Relaxed structures: Fm-3m Au(111) on P41212 MgAs4(101)

24 cells of Au(111) on 2 of MgAs4(101), with [4-3-1] along [010]; the film is strained by +3.5% and −0.5% in the plane and −2.0% along its normal. The learned potential PET-MAD placed the film on the substrate, for up to three pairs of terminations. DFT then relaxed up to 6 Å on each side of the interface, with the rest of the substrate held and the rest of the film rigid, and the same atoms of each slab alone.

The interface (As160Au120Mg40), relaxed in r2SCAN+rVV10:
320
Lattice="-10.801 0 0 -5.4005 -16.7407 0 0 0 50.4" pbc="T T F"
As -10.977 -13.763 7.289
As -5.576 -13.763 7.289
Mg -15.217 -16.012 7.574
Mg -9.817 -16.012 7.574
As -13.039 -9.844 8.021
As -7.638 -9.844 8.021
As -5.905 -1.406 8.075
As -0.504 -1.406 8.075
Mg -9.285 -12.018 8.305
Mg -3.884 -12.018 8.305
As -10.447 -7.279 8.489
As -5.046 -7.279 8.489
As -12.935 -16.525 8.842
As -7.535 -16.525 8.842
As -10.936 -5.083 8.972
As -5.536 -5.083 8.972
As -8.934 -3.769 9.414
As -3.534 -3.769 9.414
As -11.602 -14.548 9.518
As -6.202 -14.548 9.518
As -11.31 -10.638 9.531
As -5.91 -10.638 9.531
As -8.375 -8.084 9.532
As -2.974 -8.084 9.532
As -13.583 -13.347 10.247
As -8.182 -13.347 10.247
As -10.364 -1.942 10.261
As -4.964 -1.942 10.261
As -10.31 -8.848 10.841
As -4.91 -8.848 10.841
As -8.579 -0.425 10.945
As -3.179 -0.425 10.945
Mg -11.889 -6.613 11.166
Mg -6.489 -6.613 11.166
As -12.584 -11.528 11.437
As -7.183 -11.528 11.437
As -7.985 -4.427 11.546
As -2.584 -4.427 11.546
Mg -15.16 -14.85 11.739
Mg -9.76 -14.85 11.739
Mg -6.986 -2.033 12.409
Mg -1.585 -2.033 12.409
As -10.677 -12.42 12.597
As -5.277 -12.42 12.597
As -9.855 -5.275 12.827
As -4.455 -5.275 12.827
Mg -9.167 -10.191 12.995
Mg -3.766 -10.191 12.995
As -11.339 -16.383 13.248
As -5.939 -16.383 13.248
As -12.963 -8.013 13.249
As -7.563 -8.013 13.249
As -13.141 -14.869 13.863
As -7.74 -14.869 13.863
As -10.925 -3.526 14.134
As -5.524 -3.526 14.134
As -8.461 -6.238 14.628
As -3.061 -6.238 14.628
As -9.047 -2.067 14.587
As -3.646 -2.067 14.587
As -11.747 -13.007 14.701
As -6.346 -13.007 14.701
As -11.162 -8.836 14.659
As -5.761 -8.836 14.659
As -13.625 -11.548 15.153
As -8.224 -11.548 15.153
As -10.441 -0.205 15.424
As -5.04 -0.205 15.424
As -14.039 -15.432 16.039
As -8.639 -15.432 16.039
As -10.263 -7.061 16.038
As -4.862 -7.061 16.038
Mg -11.867 -4.883 16.292
Mg -6.467 -4.883 16.292
As -12.555 -9.799 16.46
As -7.155 -9.799 16.46
As -7.977 -2.654 16.69
As -2.577 -2.654 16.69
Mg -9.735 -13.07 16.829
Mg -4.334 -13.07 16.829
Mg -7.035 -0.262 17.57
Mg -1.634 -0.262 17.57
As -10.677 -10.678 17.709
As -5.277 -10.678 17.709
As -9.855 -3.533 17.939
As -4.455 -3.533 17.939
Mg -9.167 -8.449 18.107
Mg -3.766 -8.449 18.107
As -11.339 -14.64 18.36
As -5.939 -14.64 18.36
As -7.563 -6.27 18.36
As -2.162 -6.27 18.36
As -13.141 -13.127 18.974
As -7.74 -13.127 18.974
As -10.925 -1.783 19.246
As -5.524 -1.783 19.246
As -8.461 -4.496 19.74
As -3.061 -4.496 19.74
As -9.047 -0.325 19.698
As -3.646 -0.325 19.698
As -11.747 -11.265 19.812
As -6.346 -11.265 19.812
As -11.162 -7.094 19.771
As -5.761 -7.094 19.771
As -13.625 -9.806 20.265
As -8.224 -9.806 20.265
As -10.44 -15.203 20.536
As -5.04 -15.203 20.536
As -14.039 -13.69 21.15
As -8.639 -13.69 21.15
As -10.263 -5.319 21.15
As -4.862 -5.319 21.15
Mg -6.467 -3.14 21.404
Mg -1.066 -3.14 21.404
As -12.555 -8.057 21.572
As -7.155 -8.057 21.572
As -7.977 -0.912 21.802
As -2.577 -0.912 21.802
Mg -9.735 -11.328 21.941
Mg -4.334 -11.328 21.941
Mg -12.435 -15.26 22.681
Mg -7.035 -15.26 22.681
As -10.677 -8.935 22.821
As -5.277 -8.935 22.821
As -9.855 -1.791 23.051
As -4.455 -1.791 23.051
Mg -9.167 -6.707 23.219
Mg -3.766 -6.707 23.219
As -11.339 -12.898 23.472
As -5.939 -12.898 23.472
As -7.563 -4.528 23.472
As -2.162 -4.528 23.472
As -13.141 -11.385 24.086
As -7.74 -11.385 24.086
As -5.524 -0.041 24.358
As -0.124 -0.041 24.358
As -14.447 -15.323 24.81
As -9.047 -15.323 24.81
As -11.747 -9.523 24.924
As -6.346 -9.523 24.924
As -11.162 -5.351 24.883
As -5.761 -5.351 24.883
As -8.461 -2.754 24.852
As -3.061 -2.754 24.852
As -8.224 -8.064 25.376
As -2.824 -8.064 25.376
As -10.441 -13.461 25.648
As -5.04 -13.461 25.648
As -14.039 -11.948 26.262
As -8.639 -11.948 26.262
As -10.263 -3.577 26.262
As -4.862 -3.577 26.262
Mg -6.467 -1.398 26.515
Mg -1.066 -1.398 26.515
As -12.555 -6.314 26.683
As -7.155 -6.314 26.683
As -8.009 -15.964 26.897
As -13.34 -15.937 26.864
Mg -9.71 -9.497 27.072
Mg -4.348 -9.54 27.071
Mg -7.025 -13.548 27.628
Mg -12.433 -13.541 27.694
As -5.311 -7.186 28.028
As -10.716 -7.141 28.085
As -9.782 -0.154 28.072
As -4.47 -0.116 28.153
As -11.479 -11.057 28.281
Mg -9.17 -4.967 28.339
Mg -3.746 -5.005 28.411
As -5.96 -11.174 28.503
As -7.452 -2.886 28.529
As -2.117 -2.837 28.644
As -5.565 -15.122 29.207
As -7.679 -9.587 29.185
As -13.15 -9.529 29.223
As -10.91 -15.031 29.396
As -8.972 -13.618 29.643
As -14.512 -13.696 29.819
As -10.978 -3.534 29.935
As -8.385 -1.091 29.884
As -5.726 -3.782 30.038
As -3.092 -1.067 29.978
As -6.215 -7.891 30.208
As -11.756 -7.773 30.242
As -10.405 -11.779 30.309
As -4.893 -11.743 30.623
As -8.268 -6.707 30.897
As -2.785 -6.234 30.915
As -9.249 -9.843 31.155
Mg -11.96 -16.498 31.399
Mg -6.524 -16.333 31.388
As -13.786 -10.434 31.41
As -7.692 -4.39 31.389
As -4.93 -1.892 31.399
As -10.248 -1.74 31.386
As -7.663 -13.955 31.687
Mg -12.32 -12.697 31.759
As -11.905 -4.755 31.842
Mg -7.132 -11.303 31.865
As -14.133 -14.924 31.96
Au -8.341 -7.54 33.429
Au -8.621 -15.484 33.511
Au -2.846 -6.551 33.54
Au -10.342 -5.59 33.63
Au -5.298 -14.776 33.723
Au -9.236 -10.358 33.719
Au -3.583 -9.268 33.674
Au -11.339 -8.255 33.717
Au -1.871 -3.362 33.739
Au -9.636 -2.746 33.695
Au -10.349 -13.218 33.768
Au -4.746 -11.889 33.821
Au -12.051 -10.954 33.841
Au -6.425 -9.621 33.82
Au -5.586 -6.949 33.77
Au -7.408 -4.754 33.813
Au -4.627 -4.237 33.791
Au -6.696 -2.015 33.836
Au -3.898 -1.449 33.758
Au -11.347 -15.95 33.919
Au -1.065 -0.618 33.859
Au -8.701 -0.105 33.931
Au -13.279 -13.633 33.972
Au -7.476 -12.761 34.018
Au -9.732 -8.702 36.049
Au -11.801 -6.633 36.023
Au -8.912 -5.976 36.019
Au -10.913 -3.901 36.027
Au -9.517 -16.488 36.089
Au -6.669 -15.686 36.091
Au -14.521 -15.058 36.146
Au -10.594 -11.494 36.139
Au -7.75 -10.863 36.123
Au -4.829 -10.097 36.141
Au -12.679 -9.379 36.104
Au -6.921 -8.021 36.114
Au -3.891 -7.38 36.054
Au -3.008 -4.664 36.067
Au -8.067 -3.204 36.108
Au -2.18 -1.881 36.13
Au -10.108 -1.119 36.139
Au -11.618 -14.287 36.185
Au -8.763 -13.736 36.194
Au -5.726 -12.988 36.179
Au -13.614 -12.115 36.165
Au -5.961 -5.287 36.163
Au -5.067 -2.539 36.161
Au -7.082 -0.425 36.205
Au -15.805 -16.167 38.439
Au -12.88 -15.47 38.439
Au -9.955 -14.772 38.439
Au -7.029 -14.074 38.439
Au -14.905 -13.377 38.439
Au -11.98 -12.68 38.439
Au -9.055 -11.982 38.439
Au -6.129 -11.284 38.439
Au -14.005 -10.587 38.439
Au -11.08 -9.889 38.439
Au -8.155 -9.192 38.439
Au -5.229 -8.494 38.439
Au -13.105 -7.797 38.439
Au -10.18 -7.099 38.439
Au -7.254 -6.402 38.439
Au -4.329 -5.704 38.439
Au -12.205 -5.007 38.439
Au -9.28 -4.309 38.439
Au -6.354 -3.612 38.439
Au -3.429 -2.914 38.439
Au -11.305 -2.217 38.439
Au -8.38 -1.519 38.439
Au -5.454 -0.821 38.439
Au -2.529 -0.124 38.439
Au -14.155 -16.622 40.757
Au -11.23 -15.924 40.757
Au -8.305 -15.227 40.757
Au -5.38 -14.529 40.757
Au -13.255 -13.832 40.757
Au -10.33 -13.134 40.757
Au -7.405 -12.437 40.757
Au -4.479 -11.739 40.757
Au -12.355 -11.042 40.757
Au -9.43 -10.344 40.757
Au -6.505 -9.647 40.757
Au -3.579 -8.949 40.757
Au -11.455 -8.252 40.757
Au -8.53 -7.554 40.757
Au -5.605 -6.856 40.757
Au -2.679 -6.159 40.757
Au -10.555 -5.461 40.757
Au -7.63 -4.764 40.757
Au -4.705 -4.066 40.757
Au -1.779 -3.369 40.757
Au -9.655 -2.671 40.757
Au -6.73 -1.974 40.757
Au -3.804 -1.276 40.757
Au -0.879 -0.579 40.757
Au -9.579 -16.378 43.128
Au -6.654 -15.68 43.128
Au -14.53 -14.982 43.128
Au -11.604 -14.285 43.128
Au -8.679 -13.588 43.128
Au -5.754 -12.89 43.128
Au -13.63 -12.192 43.128
Au -10.704 -11.495 43.128
Au -7.779 -10.797 43.128
Au -4.854 -10.1 43.128
Au -12.73 -9.402 43.128
Au -9.804 -8.705 43.128
Au -6.879 -8.007 43.128
Au -3.954 -7.31 43.128
Au -11.829 -6.612 43.128
Au -8.904 -5.915 43.128
Au -5.979 -5.217 43.128
Au -3.054 -4.52 43.128
Au -10.929 -3.822 43.128
Au -8.004 -3.125 43.128
Au -5.079 -2.427 43.128
Au -2.154 -1.729 43.128
Au -10.029 -1.032 43.128
Au -7.104 -0.334 43.128

The strained slab of Fm-3m Au(111) alone (Au120), relaxed in r2SCAN+rVV10:
120
Lattice="-10.801 0 0 -5.4005 -16.7407 0 0 0 22.4" pbc="T T F"
Au -14.144 -16.727 6.566
Au -11.221 -16.031 6.565
Au -8.295 -15.335 6.565
Au -5.37 -14.636 6.566
Au -13.244 -13.937 6.566
Au -10.318 -13.241 6.565
Au -7.396 -12.546 6.565
Au -4.47 -11.847 6.566
Au -12.344 -11.147 6.566
Au -9.419 -10.451 6.565
Au -6.497 -9.756 6.565
Au -3.571 -9.057 6.566
Au -11.444 -8.358 6.567
Au -8.518 -7.66 6.566
Au -5.595 -6.964 6.566
Au -2.67 -6.267 6.566
Au -10.545 -5.569 6.567
Au -7.62 -4.87 6.566
Au -4.694 -4.174 6.566
Au -1.77 -3.476 6.566
Au -9.645 -2.778 6.566
Au -6.719 -2.081 6.565
Au -3.796 -1.383 6.566
Au -0.868 -0.686 6.566
Au -9.572 -16.46 8.898
Au -6.646 -15.763 8.899
Au -14.521 -15.064 8.898
Au -11.596 -14.367 8.899
Au -8.671 -13.67 8.899
Au -5.746 -12.973 8.898
Au -13.622 -12.274 8.898
Au -10.696 -11.577 8.898
Au -7.771 -10.881 8.899
Au -4.847 -10.183 8.898
Au -12.722 -9.484 8.898
Au -9.795 -8.787 8.898
Au -6.871 -8.091 8.899
Au -3.946 -7.393 8.899
Au -11.821 -6.695 8.899
Au -8.896 -5.997 8.899
Au -5.971 -5.3 8.898
Au -3.046 -4.602 8.899
Au -10.922 -3.904 8.899
Au -7.996 -3.207 8.898
Au -5.071 -2.51 8.899
Au -2.146 -1.812 8.898
Au -10.021 -1.114 8.899
Au -7.096 -0.417 8.899
Au -15.797 -16.191 11.201
Au -12.871 -15.494 11.201
Au -9.946 -14.796 11.201
Au -7.021 -14.099 11.201
Au -14.896 -13.401 11.201
Au -11.971 -12.704 11.201
Au -9.046 -12.006 11.201
Au -6.121 -11.308 11.201
Au -13.996 -10.611 11.201
Au -11.071 -9.914 11.201
Au -8.146 -9.216 11.201
Au -5.221 -8.518 11.201
Au -13.096 -7.821 11.201
Au -10.171 -7.123 11.201
Au -7.246 -6.426 11.201
Au -4.321 -5.728 11.201
Au -12.196 -5.031 11.201
Au -9.271 -4.333 11.201
Au -6.346 -3.636 11.201
Au -3.42 -2.938 11.201
Au -11.296 -2.241 11.201
Au -8.371 -1.543 11.201
Au -5.446 -0.846 11.201
Au -2.52 -0.148 11.201
Au -14.147 -16.646 13.52
Au -11.221 -15.948 13.52
Au -8.296 -15.251 13.52
Au -5.371 -14.553 13.52
Au -13.247 -13.856 13.52
Au -10.321 -13.158 13.52
Au -7.396 -12.461 13.52
Au -4.471 -11.763 13.52
Au -12.347 -11.066 13.52
Au -9.421 -10.368 13.52
Au -6.496 -9.671 13.52
Au -3.571 -8.973 13.52
Au -11.446 -8.276 13.52
Au -8.521 -7.578 13.52
Au -5.596 -6.881 13.52
Au -2.671 -6.183 13.52
Au -10.546 -5.486 13.52
Au -7.621 -4.788 13.52
Au -4.696 -4.09 13.52
Au -1.77 -3.393 13.52
Au -9.646 -2.695 13.52
Au -6.721 -1.998 13.52
Au -3.796 -1.3 13.52
Au -0.87 -0.603 13.52
Au -9.571 -16.402 15.89
Au -6.645 -15.704 15.89
Au -14.521 -15.007 15.89
Au -11.596 -14.309 15.89
Au -8.671 -13.612 15.89
Au -5.745 -12.914 15.89
Au -13.621 -12.216 15.89
Au -10.696 -11.519 15.89
Au -7.77 -10.822 15.89
Au -4.845 -10.124 15.89
Au -12.721 -9.426 15.89
Au -9.796 -8.729 15.89
Au -6.87 -8.031 15.89
Au -3.945 -7.334 15.89
Au -11.821 -6.636 15.89
Au -8.896 -5.939 15.89
Au -5.97 -5.241 15.89
Au -3.045 -4.544 15.89
Au -10.921 -3.846 15.89
Au -7.995 -3.149 15.89
Au -5.07 -2.451 15.89
Au -2.145 -1.754 15.89
Au -10.021 -1.056 15.89
Au -7.095 -0.358 15.89

The interface (As160Au120Mg40), relaxed in r2SCAN+rVV10:
320
Lattice="-10.801 0 0 -5.4005 -16.7407 0 0 0 50.4" pbc="T T F"
As -12.33 -5.555 7.116
As -6.929 -5.555 7.116
As -9.006 -6.771 7.708
As -3.605 -6.771 7.708
Mg -7.345 -3.187 7.974
Mg -1.944 -3.187 7.974
As -12.742 -9.713 8.064
As -7.342 -9.713 8.064
As -5.834 -1.125 8.177
As -0.433 -1.125 8.177
As -13.072 -16.366 8.789
As -7.671 -16.366 8.789
Mg -14.363 -11.649 8.77
Mg -8.962 -11.649 8.77
As -10.747 -5.618 9.06
As -5.347 -5.618 9.06
As -11.567 -14.624 9.549
As -6.167 -14.624 9.549
As -8.216 -8.065 9.629
As -2.815 -8.065 9.629
As -9.34 -3.653 9.604
As -3.939 -3.653 9.604
As -11.174 -10.584 9.682
As -5.773 -10.584 9.682
As -13.482 -13.429 10.342
As -8.082 -13.429 10.342
As -10.572 -1.745 10.433
As -5.171 -1.745 10.433
As -10.139 -8.805 10.954
As -4.738 -8.805 10.954
As -8.616 -0.378 10.962
As -3.215 -0.378 10.962
Mg -11.829 -6.694 11.321
Mg -6.429 -6.694 11.321
As -12.55 -11.523 11.509
As -7.15 -11.523 11.509
As -8.045 -4.401 11.548
As -2.644 -4.401 11.548
Mg -15.284 -14.87 11.724
Mg -9.883 -14.87 11.724
Mg -7.088 -1.975 12.532
Mg -1.688 -1.975 12.532
As -10.677 -12.42 12.683
As -5.277 -12.42 12.683
As -9.855 -5.275 12.913
As -4.455 -5.275 12.913
Mg -9.167 -10.191 13.082
Mg -3.766 -10.191 13.082
As -11.339 -16.383 13.335
As -5.939 -16.383 13.335
As -12.963 -8.013 13.335
As -7.563 -8.013 13.335
As -13.141 -14.869 13.949
As -7.74 -14.869 13.949
As -10.925 -3.526 14.22
As -5.524 -3.526 14.22
As -11.162 -8.836 14.745
As -5.761 -8.836 14.745
As -8.461 -6.238 14.714
As -3.061 -6.238 14.714
As -9.047 -2.067 14.673
As -3.646 -2.067 14.673
As -11.747 -13.007 14.787
As -6.346 -13.007 14.787
As -13.625 -11.548 15.239
As -8.224 -11.548 15.239
As -10.441 -0.205 15.511
As -5.04 -0.205 15.511
As -14.039 -15.432 16.125
As -8.639 -15.432 16.125
As -10.263 -7.061 16.125
As -4.862 -7.061 16.125
Mg -11.867 -4.883 16.378
Mg -6.467 -4.883 16.378
As -12.555 -9.799 16.546
As -7.155 -9.799 16.546
As -7.977 -2.654 16.776
As -2.577 -2.654 16.776
Mg -9.735 -13.07 16.916
Mg -4.334 -13.07 16.916
Mg -7.035 -0.262 17.656
Mg -1.634 -0.262 17.656
As -10.677 -10.678 17.795
As -5.277 -10.678 17.795
As -9.855 -3.533 18.025
As -4.455 -3.533 18.025
Mg -9.167 -8.449 18.194
Mg -3.766 -8.449 18.194
As -11.339 -14.64 18.446
As -5.939 -14.64 18.446
As -7.563 -6.27 18.447
As -2.162 -6.27 18.447
As -13.141 -13.127 19.061
As -7.74 -13.127 19.061
As -10.925 -1.783 19.332
As -5.524 -1.783 19.332
As -8.461 -4.496 19.826
As -3.061 -4.496 19.826
As -9.047 -0.325 19.785
As -3.646 -0.325 19.785
As -11.747 -11.265 19.899
As -6.346 -11.265 19.899
As -11.162 -7.094 19.857
As -5.761 -7.094 19.857
As -13.625 -9.806 20.351
As -8.224 -9.806 20.351
As -10.44 -15.203 20.622
As -5.04 -15.203 20.622
As -14.039 -13.69 21.237
As -8.639 -13.69 21.237
As -10.263 -5.319 21.236
As -4.862 -5.319 21.236
Mg -6.467 -3.14 21.49
Mg -1.066 -3.14 21.49
As -12.555 -8.057 21.658
As -7.155 -8.057 21.658
As -7.977 -0.912 21.888
As -2.577 -0.912 21.888
Mg -9.735 -11.328 22.027
Mg -4.334 -11.328 22.027
Mg -12.435 -15.26 22.768
Mg -7.035 -15.26 22.768
As -10.677 -8.935 22.907
As -5.277 -8.935 22.907
As -9.855 -1.791 23.137
As -4.455 -1.791 23.137
Mg -9.167 -6.707 23.305
Mg -3.766 -6.707 23.305
As -11.339 -12.898 23.558
As -5.939 -12.898 23.558
As -7.563 -4.528 23.558
As -2.162 -4.528 23.558
As -13.141 -11.385 24.172
As -7.74 -11.385 24.172
As -5.524 -0.041 24.444
As -0.124 -0.041 24.444
As -14.447 -15.323 24.896
As -9.047 -15.323 24.896
As -8.461 -2.754 24.938
As -3.061 -2.754 24.938
As -11.747 -9.523 25.01
As -6.346 -9.523 25.01
As -11.162 -5.351 24.969
As -5.761 -5.351 24.969
As -8.224 -8.064 25.463
As -2.824 -8.064 25.463
As -10.441 -13.461 25.734
As -5.04 -13.461 25.734
As -14.039 -11.948 26.349
As -8.639 -11.948 26.349
As -10.263 -3.577 26.348
As -4.862 -3.577 26.348
Mg -6.467 -1.398 26.601
Mg -1.066 -1.398 26.601
As -12.555 -6.314 26.77
As -7.155 -6.314 26.77
As -13.408 -15.898 27.025
As -7.998 -15.924 27.01
Mg -9.696 -9.629 27.146
Mg -4.327 -9.621 27.143
Mg -12.352 -13.529 27.806
As -10.618 -7.203 27.895
Mg -7.108 -13.495 27.983
As -5.259 -7.206 27.981
As -4.512 -0.079 28.221
Mg -3.779 -4.938 28.346
As -15.287 -16.693 28.358
Mg -9.152 -4.949 28.407
As -2.217 -2.71 28.636
As -7.655 -2.684 28.716
As -11.134 -11.321 28.77
As -5.744 -11.264 28.816
As -13.009 -9.87 29.19
As -7.566 -9.762 29.267
As -10.906 -15.02 29.503
As -5.486 -14.907 29.671
As -11.743 -7.893 29.888
As -5.849 -3.631 29.999
As -11.151 -3.478 29.968
As -8.873 -13.864 30.126
As -6.299 -7.807 30.086
As -3.151 -0.987 30.059
As -8.574 -0.959 30.172
As -2.799 -6.411 30.315
As -8.284 -6.437 30.532
As -14.48 -13.803 30.86
As -10.221 -12.049 31.034
As -4.929 -11.704 31.153
As -8.537 -10.36 31.448
As -10.696 -1.502 31.357
Mg -7.263 -15.711 31.538
As -13.627 -10.473 31.529
As -4.995 -1.832 31.455
Mg -12.019 -16.301 31.564
As -1.806 -4.582 31.592
Mg -9.998 -8.272 31.804
Mg -4.204 -8.07 31.836
As -7.324 -4.562 31.832
As -10.632 -5.764 32.32
As -4.908 -5.309 32.461
Au -14.67 -14.102 33.462
Au -12.713 -12.036 33.736
Au -13.77 -16.736 33.786
Au -8.915 -15.38 33.751
Au -11.802 -14.678 33.793
Au -6.908 -13.484 33.796
Au -9.829 -12.693 33.826
Au -7.719 -10.78 33.826
Au -4.505 -3.195 33.76
Au -10.402 -1.993 33.806
Au -5.871 -16.028 33.87
Au -4.924 -11.456 33.893
Au -13.707 -9.356 33.944
Au -7.462 -2.667 33.944
Au -2.483 -1.221 33.902
Au -5.512 -0.568 33.919
Au -10.719 -9.993 33.987
Au -5.811 -8.658 34.015
Au -11.651 -7.316 33.988
Au -8.66 -8.017 34.137
Au -6.817 -5.934 34.055
Au -9.498 -4.636 34.138
Au -1.736 -4.052 34.094
Au -3.616 -6.605 34.151
Au -13.467 -15.122 36.211
Au -5.503 -14.423 36.217
Au -8.512 -13.761 36.231
Au -11.451 -13.062 36.212
Au -14.328 -12.419 36.173
Au -6.496 -11.741 36.234
Au -3.414 -4.63 36.229
Au -6.222 -3.971 36.18
Au -4.195 -1.831 36.243
Au -10.038 -0.449 36.225
Au -7.569 -16.463 36.287
Au -10.499 -15.782 36.272
Au -9.377 -11.032 36.26
Au -12.341 -10.356 36.27
Au -4.444 -9.675 36.287
Au -10.327 -8.237 36.339
Au -13.198 -7.574 36.342
Au -5.39 -6.813 36.326
Au -8.343 -6.083 36.322
Au -11.262 -5.38 36.262
Au -9.119 -3.174 36.337
Au -1.252 -2.494 36.284
Au -7.098 -1.127 36.278
Au -7.346 -8.979 36.354
Au -12.156 -16.253 38.573
Au -15.082 -15.555 38.573
Au -7.206 -14.857 38.573
Au -10.131 -14.16 38.573
Au -13.056 -13.462 38.573
Au -5.181 -12.765 38.573
Au -8.106 -12.067 38.573
Au -11.031 -11.37 38.573
Au -13.956 -10.672 38.573
Au -6.081 -9.975 38.573
Au -9.006 -9.277 38.573
Au -11.931 -8.58 38.573
Au -4.055 -7.882 38.573
Au -6.981 -7.185 38.573
Au -9.906 -6.487 38.573
Au -2.03 -5.79 38.573
Au -4.955 -5.092 38.573
Au -7.881 -4.394 38.573
Au -10.806 -3.697 38.573
Au -2.93 -2.999 38.573
Au -5.856 -2.302 38.573
Au -8.781 -1.604 38.573
Au -0.905 -0.907 38.573
Au -3.83 -0.209 38.573
Au -13.806 -16.707 40.892
Au -5.93 -16.01 40.892
Au -8.856 -15.312 40.892
Au -11.781 -14.615 40.892
Au -14.706 -13.917 40.892
Au -6.83 -13.22 40.892
Au -9.756 -12.522 40.892
Au -12.681 -11.825 40.892
Au -4.805 -11.127 40.892
Au -7.731 -10.43 40.892
Au -10.656 -9.732 40.892
Au -13.581 -9.034 40.892
Au -5.705 -8.337 40.892
Au -8.631 -7.639 40.892
Au -11.556 -6.942 40.892
Au -3.68 -6.244 40.892
Au -6.605 -5.547 40.892
Au -9.531 -4.849 40.892
Au -1.655 -4.152 40.892
Au -4.58 -3.454 40.892
Au -7.505 -2.757 40.892
Au -10.431 -2.059 40.892
Au -2.555 -1.362 40.892
Au -5.48 -0.664 40.892
Au -7.581 -16.463 43.262
Au -10.506 -15.765 43.262
Au -13.432 -15.068 43.262
Au -5.556 -14.37 43.262
Au -8.481 -13.673 43.262
Au -11.406 -12.975 43.262
Au -14.332 -12.278 43.262
Au -6.456 -11.58 43.262
Au -9.381 -10.883 43.262
Au -12.307 -10.185 43.262
Au -4.431 -9.488 43.262
Au -7.356 -8.79 43.262
Au -10.281 -8.093 43.262
Au -2.406 -7.395 43.262
Au -5.331 -6.698 43.262
Au -8.256 -6 43.262
Au -11.181 -5.303 43.262
Au -3.306 -4.605 43.262
Au -6.231 -3.908 43.262
Au -9.156 -3.21 43.262
Au -1.28 -2.512 43.262
Au -4.206 -1.815 43.262
Au -7.131 -1.117 43.262
Au -10.056 -0.42 43.262
